Relaxed structures: amorphous Ge31Ga28Se41

A learned potential made each cell by melting and quenching, and DFT then relaxed it at 0 K.

A cell of the glass, with its volume free (28 Ga, 31 Ge and 41 Se atoms), relaxed in r2SCAN+rVV10:
100
Lattice="13.6354 0 0 0 13.6354 0 0 0 13.6354" pbc="T T T"
Ga 8.57 3.562 0.049
Ga 3.412 12.948 0.033
Ge 5.817 13.625 0.107
Se 9.504 11.303 0.344
Se 8.182 7.869 0.549
Se 6.237 4.189 0.751
Ge 10.351 5.075 0.768
Se 9.303 1.407 1.023
Ge 1.95 9.745 0.988
Se 12.939 13.418 1.006
Ga 4.234 8.896 1.326
Se 5.751 10.738 1.41
Ga 13.495 8.642 1.643
Ga 7.972 10.028 1.828
Se 2.204 11.932 1.79
Ga 11.047 12.258 1.947
Ge 1.992 2.803 1.964
Ge 13.476 4.15 1.987
Se 5.721 0.522 2.559
Ga 5.841 2.97 2.788
Ge 0.086 6.488 2.922
Se 11.734 9.95 2.856
Ga 8.103 0.884 3.022
Ge 9.972 6.479 3.143
Se 11.785 2.773 3.187
Se 3.663 4.045 3.443
Se 1.729 0.961 3.607
Ge 4.055 8.158 3.608
Se 9.677 12.912 3.932
Ga 9.903 4.256 4.325
Ge 8.5 10.711 4.27
Se 7.729 2.866 4.409
Ge 1.914 7.222 4.458
Ga 13.222 1.592 4.695
Se 12.001 6.75 4.671
Se 3.319 10.32 4.684
Ge 6.039 7.737 5.039
Ge 8.545 7.284 5.103
Ga 2.66 2.544 5.178
Ge 12.154 9.284 5.204
Se 6.67 11.758 5.411
Se 12.691 13.155 5.578
Ga 1.182 9.282 5.655
Ge 9.698 9.37 6.012
Ga 5.385 9.857 6.065
Se 0.552 3.279 6.23
Se 4.615 1.807 6.38
Se 2.628 5.931 6.41
Ge 5.108 6.266 6.746
Se 10.285 4.24 6.855
Ge 8.252 5.64 7.042
Se 8.864 0.436 7.132
Ga 4.943 3.977 7.507
Ga 11.251 13.409 7.452
Se 1.597 9.618 7.975
Se 12.982 6.351 8.114
Ga 1.501 7.288 8.19
Se 12.095 11.367 8.307
Se 1.779 13.617 8.255
Ga 0.501 2.122 8.406
Ga 9.232 2.559 8.398
Se 5.034 9.993 8.515
Ge 9.645 9.563 8.567
Ga 3.801 1.198 8.651
Se 6.968 3.75 8.738
Ga 5.112 7.551 8.858
Ge 8.863 7.218 8.954
Se 11.818 1.506 9.08
Ge 7.406 10.539 9.076
Ga 7.806 12.95 9.059
Se 3.551 3.392 9.646
Se 3.112 6.597 9.906
Se 5.625 0.273 9.979
Ge 1.108 3.437 10.335
Ga 12.644 7.04 10.344
Se 6.88 6.848 10.433
Ge 12.771 11.775 10.542
Ga 1.27 13.026 10.673
Ge 6.334 2.554 10.794
Se 10.314 6.285 10.764
Ge 8.969 0.104 11.101
Ge 11.392 0.099 11.187
Se 8.861 2.578 11.163
Ge 13.104 9.37 11.218
Se 7.007 10.696 11.476
Se 3.11 11.614 11.502
Ge 0.09 5.255 11.794
Ge 1.127 1.542 11.882
Ga 2.823 7.638 12.044
Ge 1.705 9.75 12.219
Ga 6.79 8.504 12.253
Ge 12.524 1.452 12.932
Ga 5.264 2.345 13.071
Ga 10.308 7.143 13.126
Se 4.9 7.315 13.226
Se 11.955 8.95 13.336
Ge 12.306 3.924 13.434
Se 1.732 5.9 13.402
Ga 8.183 13.244 13.353
Ge 2.897 1.782 13.521

A cell of the glass, with its volume free (28 Ga, 31 Ge and 41 Se atoms), relaxed in r2SCAN+rVV10:
100
Lattice="13.5991 0 0 0 13.5991 0 0 0 13.5991" pbc="T T T"
Ga 1.751 6.527 0.133
Se 6.027 5.167 0.282
Ge 6.311 12.603 0.262
Se 11.005 1.436 0.82
Ge 1.284 2.619 0.807
Ge 3.94 13.191 0.941
Ge 8.539 5.045 0.972
Se 3.363 8.12 1.15
Ga 11.423 7.064 1.33
Ge 13.304 0.284 1.446
Se 8.449 11.95 1.398
Se 7.619 2.156 1.657
Ge 3.547 1.942 1.755
Se 2.08 4.816 1.75
Ga 5.356 6.855 1.922
Ga 5.481 3.453 2.007
Se 11.942 11.877 2.073
Se 6.921 8.754 2.154
Se 2.519 11.8 2.216
Se 11.88 5.046 2.529
Se 10.914 8.937 2.818
Ga 7.664 0.055 2.979
Ga 2.324 7.717 3.432
Se 12.935 1.472 3.816
Se 5.182 5.28 3.803
Ga 8.768 8.376 3.793
Ge 10.52 2.595 3.935
Se 0.686 9.6 3.898
Ga 5.929 10.257 3.908
Ga 11.509 13.042 4.037
Se 2.875 1.778 4.09
Ge 5.818 12.674 4.14
Ga 3.417 13.049 4.075
Ge 1.929 5.341 4.23
Ge 13.071 5.839 4.48
Se 9.369 0.398 4.671
Ga 12.387 8.173 4.668
Se 9.049 6.29 4.763
Se 4.222 8.784 4.784
Se 8.248 10.238 5.217
Ge 5.591 2.372 5.474
Ga 6.887 5.757 5.525
Ga 2.321 9.942 5.671
Se 7.708 3.612 6.236
Se 2.485 12.249 6.211
Se 12.257 12.296 6.265
Ge 6.249 0.037 6.355
Ge 11.215 2.701 6.369
Ga 13.03 1.071 6.576
Ge 12.285 4.853 6.602
Se 11.655 8.814 6.964
Se 5.739 7.219 7.212
Ga 9.539 9.978 7.238
Se 2.631 4.752 7.512
Se 1.599 8.52 7.508
Ge 8.468 0.219 7.584
Ga 4.471 2.9 7.658
Ge 10.333 12.169 7.801
Ga 4.502 12.743 7.804
Ga 11.224 6.593 7.928
Ga 3.462 6.931 8.223
Ge 9.857 2.158 8.337
Ge 1.026 0.86 8.457
Ge 0.309 4.555 8.468
Ge 8.313 4.013 8.583
Ge 3.393 1.036 8.785
Se 4.439 10.56 8.881
Ge 9.123 6.279 9.148
Ga 7.011 7.416 9.253
Se 8.347 9.545 9.319
Ga 1.953 10.247 9.251
Se 6.092 3.792 9.552
Se 13.267 6.679 9.564
Ge 0.495 12.326 9.694
Se 7.126 13.474 9.806
Ge 11.6 12.776 9.853
Ge 0.173 2.577 9.985
Ge 11.424 1.66 10.218
Ga 3.772 7.333 10.567
Ga 8.016 11.472 10.746
Ge 3.69 1.558 11.102
Ga 6.079 1.924 11.133
Ga 4.212 11.031 11.255
Se 5.987 7.466 11.364
Ge 9.943 6.134 11.489
Se 2.465 9.24 11.488
Se 2.452 5.448 11.679
Ga 12.369 6.151 11.739
Se 10.304 11.718 11.744
Ge 1.849 2.98 11.911
Se 0.797 12.755 12.078
Se 8.906 4.039 12.205
Ge 3.192 13.052 12.191
Ga 10.978 2.714 12.373
Se 6.385 10.629 12.399
Ge 7.436 1.055 12.962
Se 12.702 4.209 13.004
Se 13.227 7.824 13.383
Ga 9.564 13.448 13.351
Se 9.327 7.365 13.534

A cell of the glass, with its volume free (28 Ga, 31 Ge and 41 Se atoms), relaxed in r2SCAN+rVV10:
100
Lattice="13.4692 0 0 0 13.4692 0 0 0 13.4692" pbc="T T T"
Se 3.836 1.083 0.163
Ga 9.2 9.749 0.154
Se 4.713 6.721 0.342
Ga 9.63 2.742 0.351
Se 1.368 4.965 0.428
Ge 12.436 5.229 0.69
Ga 12.803 9.957 0.976
Se 10.951 8.358 1.172
Se 4.671 10.882 1.258
Ga 6.774 7.75 1.359
Ga 2.609 6.705 1.578
Ge 12.116 12.236 1.695
Se 8.411 11.257 1.751
Ge 0.469 0.371 1.962
Ge 7.886 5.737 2.226
Se 1.126 8.752 2.159
Ga 3.913 0.58 2.499
Ge 6.739 2.487 2.533
Ge 6.563 9.925 2.492
Ga 2.875 10.355 2.636
Se 9.246 2.142 2.666
Se 3.434 2.95 2.91
Ge 12.01 4.579 3.023
Se 6.219 0.068 3.064
Ge 13.163 2.384 3.402
Ga 9.622 4.461 3.468
Se 2.15 12.648 3.519
Ge 3.408 6.046 3.784
Se 10.841 12.653 3.817
Se 3.965 8.454 3.941
Ge 5.878 5.434 3.968
Ge 1.758 2.996 4.6
Se 6.411 3.232 4.94
Se 11.751 7.953 4.924
Ga 11.743 1.155 4.989
Ge 6.678 10.454 4.966
Ga 12.69 5.707 5.056
Se 8.936 9.492 5.134
Ge 1.692 5.382 5.382
Ge 6.18 12.932 5.491
Ga 8.735 3.999 5.652
Ge 0.614 8.468 5.72
Ge 5.255 8.721 5.946
Ga 9.968 11.548 5.924
Se 0.152 10.977 5.963
Se 6.342 6.602 6.093
Se 9.862 1.881 6.446
Ge 2.288 1.496 6.46
Ge 3.807 12.931 6.499
Ga 8.446 13.351 6.593
Ga 10.025 7.882 6.834
Se 13.38 1.147 7.08
Se 11.681 4.734 7.126
Ga 2.236 11.127 7.238
Ge 9.2 5.633 7.45
Ge 11.767 11.196 7.583
Ge 3.678 9.237 7.695
Ge 2.196 5.211 7.752
Se 5.392 3.284 7.858
Ge 3.059 3.013 8.185
Se 0.162 8.15 8.18
Ga 13.412 5.701 8.486
Se 5.23 13.021 8.501
Ge 11.401 8.988 8.623
Se 7.505 9.725 8.752
Ga 12.954 12.895 8.849
Ge 3.349 7.112 8.853
Ga 5.211 10.565 9.031
Se 8.912 13.201 9.106
Se 1.743 12.231 9.418
Ge 8.393 5.088 9.807
Se 5.503 6.807 9.863
Ga 5.977 4.223 9.966
Se 9.922 3.264 10.075
Ge 2.692 2.191 10.409
Ga 7.992 11.344 10.364
Ga 8.445 1.534 10.625
Se 12.922 5.025 10.704
Se 12.048 0.628 10.78
Ge 4.45 0.344 10.927
Se 2.18 7.796 10.953
Ga 11.916 8.886 11.075
Se 6.254 2.132 11.392
Ge 4.62 10.475 11.4
Se 3.634 4.128 11.485
Ga 1.655 5.49 11.498
Ga 0.602 1.671 11.59
Se 10.163 10.828 11.66
Ga 4.554 8.084 11.803
Ga 9.065 6.237 11.906
Ga 2.404 11.614 11.866
Se 0.009 10.493 12.173
Se 6.487 11.761 12.192
Ge 11.379 6.918 12.585
Se 7.662 8.23 12.56
Ga 11.111 12.881 12.838
Se 8.956 0.607 12.883
Ge 1.655 0.217 13.252
Se 11.985 2.979 13.348
Se 8.007 4.567 13.449

A cell of the glass, with its volume free (28 Ga, 31 Ge and 41 Se atoms), relaxed in r2SCAN+rVV10:
100
Lattice="13.4742 0 0 0 13.4742 0 0 0 13.4742" pbc="T T T"
Ga 7.917 9.235 0.068
Ge 3.71 0.065 0.26
Se 2.14 9.818 0.413
Ge 1.062 4.018 0.67
Ga 11.988 9.161 0.699
Ga 4.198 11.186 0.731
Ga 11.449 6.831 0.796
Se 9.556 0.854 0.922
Ge 12.321 3.022 0.872
Se 0.686 6.394 1.004
Se 9.851 10.397 1.07
Se 5.791 0.8 1.429
Ge 5.032 3.147 1.389
Ga 13.112 0.697 1.539
Ge 2.069 0.794 1.958
Ga 5.506 6.637 2.129
Se 6.927 8.547 2.137
Ge 2.741 3.117 2.17
Ga 8.783 4.431 2.182
Ge 0.435 9.613 2.331
Ge 6.453 4.496 2.858
Se 10.301 6.232 2.875
Ga 11.744 4.206 3.01
Se 4.349 11.194 3.23
Se 11.925 12.786 3.203
Se 8.465 12.441 3.362
Ga 6.151 12.83 3.482
Ge 0.793 7.402 3.651
Se 3.373 6.781 3.774
Se 9.883 2.933 3.932
Ga 0.548 11.588 3.866
Ge 2.61 12.893 3.93
Ge 2.552 4.384 4.194
Ge 0.141 4.645 4.539
Ga 11.414 1.132 4.71
Se 10.663 9.382 4.835
Se 7.433 7.135 5.094
Ga 8.862 10.931 5.13
Ge 6.294 3.74 5.225
Se 0.11 2.111 5.329
Ga 3.637 0.777 5.706
Ge 3.961 3.214 5.827
Se 5.902 13.284 5.828
Ge 7.116 9.292 5.97
Ge 7.411 1.723 6.126
Ga 3.459 7.526 6.239
Se 1.104 8.039 6.347
Se 0.057 11.369 6.299
Se 4.67 9.758 6.382
Ge 9.805 0.961 6.543
Se 11.015 5.891 6.558
Ga 0.071 5.827 6.668
Ga 6.828 5.563 6.784
Ga 10.385 8.212 6.896
Se 9.473 12.139 7.303
Ge 4.681 6.132 7.802
Ge 13.382 1.87 7.931
Ga 11.701 11.312 7.947
Se 2.808 0.472 8.007
Ge 3.374 4.079 8.059
Se 8.359 9.133 8.095
Ga 1.308 12.077 8.222
Ge 0.912 4.192 8.299
Ge 10.849 2.27 8.363
Se 7.065 2.011 8.458
Se 11.878 8.969 8.616
Ga 10.562 4.682 8.666
Se 8.154 5.237 8.833
Ga 4.768 9.824 8.824
Se 6.248 11.791 9.029
Ge 4.928 2.714 9.501
Ga 7.629 7.426 9.647
Se 12.886 12.54 9.588
Se 5.175 7.609 9.782
Se 2.703 10.678 9.789
Ga 4.102 12.757 9.778
Ge 0.678 5.333 10.415
Ge 10.416 1.295 10.602
Se 1.846 7.409 10.575
Ge 11.703 5.587 10.651
Se 5.995 4.405 10.892
Ga 11.32 8.032 10.897
Se 9.68 12.24 10.908
Se 1.471 1.627 11.221
Ga 7.242 12.287 11.235
Ge 4.113 1.081 11.453
Se 6.722 1.067 11.673
Se 8.845 7.845 11.72
Ge 1.957 3.877 11.921
Se 12.666 9.62 11.948
Ge 12.508 1.525 12.076
Ga 8.902 1.976 12.425
Ge 4.381 4.034 12.551
Se 6.107 10.552 12.599
Ge 11.168 4.804 12.929
Ga 2.214 7.53 12.934
Se 12.796 12.725 13.046
Se 8.761 4.328 13.157
Ga 10.36 12.398 13.271
Se 4.433 6.465 13.37

A cell of the glass, with its volume free (28 Ga, 31 Ge and 41 Se atoms), relaxed in r2SCAN+rVV10:
100
Lattice="13.5728 0 0 0 13.5728 0 0 0 13.5728" pbc="T T T"
Ge 8.422 5.611 0.054
Ga 11.689 12.543 0.135
Ge 9.345 11.877 0.237
Ga 2.106 13.474 0.55
Se 3.964 1.739 0.739
Ga 10.692 5.083 0.931
Se 3.68 5.667 0.942
Ge 5.497 10.829 1.044
Ge 13.149 4.593 1.168
Se 11.723 1.081 1.427
Ge 7.201 7.243 1.434
Ge 9.293 8.578 1.405
Se 12.806 10.594 1.38
Ga 1.345 6.327 1.585
Ga 1.505 9.711 1.596
Se 3.177 11.415 1.766
Ga 7.607 3.034 2.146
Se 7.633 0.686 2.284
Se 11.124 7.194 2.289
Ge 0.458 0.666 2.39
Ge 9.639 10.793 2.427
Se 9.779 3.736 2.941
Ga 3.865 2.638 2.977
Ge 0.229 3.042 3.013
Ge 10.125 0.078 3.097
Se 1.046 8.08 3.396
Se 5.87 4.048 3.483
Ga 6.489 7.902 3.65
Ge 6.106 10.398 3.594
Ge 11.815 11.071 3.618
Se 2.211 4.187 3.694
Ga 10.065 5.884 4.06
Se 3.796 0.636 4.222
Se 8.285 11.169 4.396
Ga 13.149 13.128 4.425
Se 4.33 6.965 4.467
Ga 12.482 3.05 5.062
Se 11.135 0.999 5.249
Se 8.212 6.987 5.208
Ga 2.666 8.558 5.223
Se 2.73 10.901 5.184
Se 11.57 9.278 5.332
Ga 9.195 9.175 5.565
Se 11.527 5.169 5.842
Ge 5.057 11.066 5.774
Ge 6.006 3.566 5.919
Ge 4.519 1.568 6.273
Se 7.635 0.251 6.418
Se 8.301 3.731 6.535
Ga 4.81 5.679 6.497
Ge 0.221 13.199 6.81
Se 2.397 5.189 6.988
Se 0.246 2.131 7.106
Ga 12.433 7.353 7.163
Ge 5.509 13.092 7.297
Ge 2.616 2.797 7.401
Ge 9.438 11.929 7.483
Se 1.751 8.503 7.606
Ga 5.607 9.364 7.562
Se 8.281 9.592 7.782
Se 2.439 12.761 7.89
Ge 8.596 1.828 8.033
Ge 11.96 12.146 8.007
Se 5.891 7.048 8.069
Ge 10.237 8.124 8.608
Ga 10.691 0.595 8.87
Ga 2.513 10.484 8.884
Ga 2.026 6.452 9.128
Se 13.213 5.169 9.31
Se 9.121 5.965 9.343
Se 4.763 10.294 9.728
Se 6.948 2.242 9.776
Ge 2.556 2.453 9.829
Se 9.206 12.424 9.909
Ge 5.658 12.845 9.879
Ge 3.237 0.11 10.13
Ge 12.434 11.246 10.274
Ga 0.281 3.087 10.427
Ge 4.12 6.369 10.486
Ge 11.932 1.635 10.64
Ga 11.142 5.283 10.581
Ga 10.909 9.326 10.727
Se 1.21 10.48 10.889
Se 4.104 3.86 11.09
Ga 8.721 6.864 11.582
Se 7.402 8.963 11.567
Ge 12.782 13.191 11.71
Ga 1.618 12.909 11.768
Ga 8.154 2.029 11.889
Se 10.469 3.197 11.896
Se 11.297 7.104 12.124
Ge 9.484 9.732 12.711
Ge 3.714 7.423 12.765
Se 5.701 12.557 12.944
Se 0.629 3.257 12.966
Ga 2.99 3.694 13.246
Se 1.385 8.131 13.345
Ga 7.815 0.106 13.413
Se 6.94 3.731 13.459
Ga 5.815 8.603 13.516

A cell of the glass, with its volume free (28 Ga, 31 Ge and 41 Se atoms), relaxed in r2SCAN+rVV10:
100
Lattice="13.5072 0 0 0 13.5072 0 0 0 13.5072" pbc="T T T"
Ge 3.814 3.286 0.016
Ge 9.996 8.526 0.073
Ge 12.225 9.504 0.596
Ge 5.366 1.52 0.789
Ga 5.11 9.168 0.835
Ge 2.434 6.79 0.932
Ge 11.55 12.017 0.937
Se 1.654 10.894 1.114
Ge 7.819 1.724 1.52
Se 0.143 6.731 1.609
Ge 12.296 3.363 1.66
Se 6.784 10.732 1.729
Ga 1.881 13.354 1.656
Se 7.835 4.086 1.832
Ge 2.831 4.437 1.892
Ga 11.99 0.865 1.998
Ga 10.176 4.641 1.996
Ge 10.048 7.168 2.064
Se 4.279 13.446 2.364
Se 3.774 8.1 2.617
Ga 0.555 4.61 2.816
Ga 11.656 8.829 2.965
Ga 2.014 9.695 3.205
Se 10.428 11.016 3.198
Se 7.878 7.495 3.289
Se 0.434 0.391 3.4
Ge 8.023 0.154 3.498
Se 4.618 4.246 3.458
Ga 8.224 9.955 3.668
Se 10.248 1.278 3.836
Se 0.19 8.595 4.376
Se 10.781 4.967 4.497
Ga 4.714 0.503 4.736
Se 6.7 1.871 4.931
Se 2.162 11.391 4.982
Ga 9.203 6.653 5.128
Se 1.18 5.089 5.185
Ga 3.162 3.747 5.297
Ge 11.463 13.208 5.369
Se 2.745 1.413 5.831
Se 4.668 8.213 5.787
Se 10.498 8.572 5.829
Se 5.52 11.987 5.769
Ge 13.433 10.57 5.899
Ga 7.844 10.883 5.903
Ga 2.871 6.741 6.185
Se 12.601 2.035 6.29
Ga 3.864 10.351 6.341
Ga 10.867 3.691 6.575
Se 9.243 12.877 6.776
Ga 7.572 1.352 7.187
Se 8.012 5.909 7.173
Se 4.19 4.903 7.264
Ge 8.741 3.536 7.723
Ga 10.146 7.236 7.809
Se 11.898 5.509 7.904
Se 1.297 7.17 7.949
Se 7.223 9.665 7.86
Ge 3.979 1.725 8.128
Ge 0.779 9.588 8.152
Se 0.51 12.991 8.55
Ga 13.476 1.895 8.568
Se 3.135 10.424 8.69
Se 6.314 13.471 8.8
Ge 2.537 5.25 9.121
Ge 2.948 12.882 9.141
Ge 9.578 12.908 9.365
Ge 2.001 2.864 9.541
Ge 8.795 10.487 9.465
Se 5.427 7.454 9.578
Ge 10.477 8.672 9.679
Se 11.385 2.256 9.759
Ga 12.068 12.111 9.91
Ga 8.272 3.807 10.099
Ga 11.605 4.672 10.133
Ge 12.697 9.699 10.075
Se 5.783 3.82 10.308
Ga 6.171 1.416 10.692
Ge 3.654 6.564 10.889
Se 8.452 1.643 11.167
Ge 7.091 7.834 11.262
Se 7.071 10.305 11.347
Se 13.288 5.647 11.526
Ga 9.564 7.428 11.503
Se 9.697 4.997 11.655
Ge 3.227 12.434 11.655
Ge 1.89 2.706 12.033
Ga 13.423 8.658 12.129
Ga 11.745 1.86 12.206
Se 12.93 13.136 12.2
Ge 2.279 8.075 12.267
Ga 4.885 5.1 12.357
Se 5.415 13.364 12.427
Ge 1.664 0.417 12.792
Ge 13.287 3.63 12.92
Ge 3.359 10.216 12.919
Se 9.685 12.339 12.873
Ga 9.552 1.328 13.339
Se 6.239 7.07 13.45
Ga 8.409 10.337 13.457
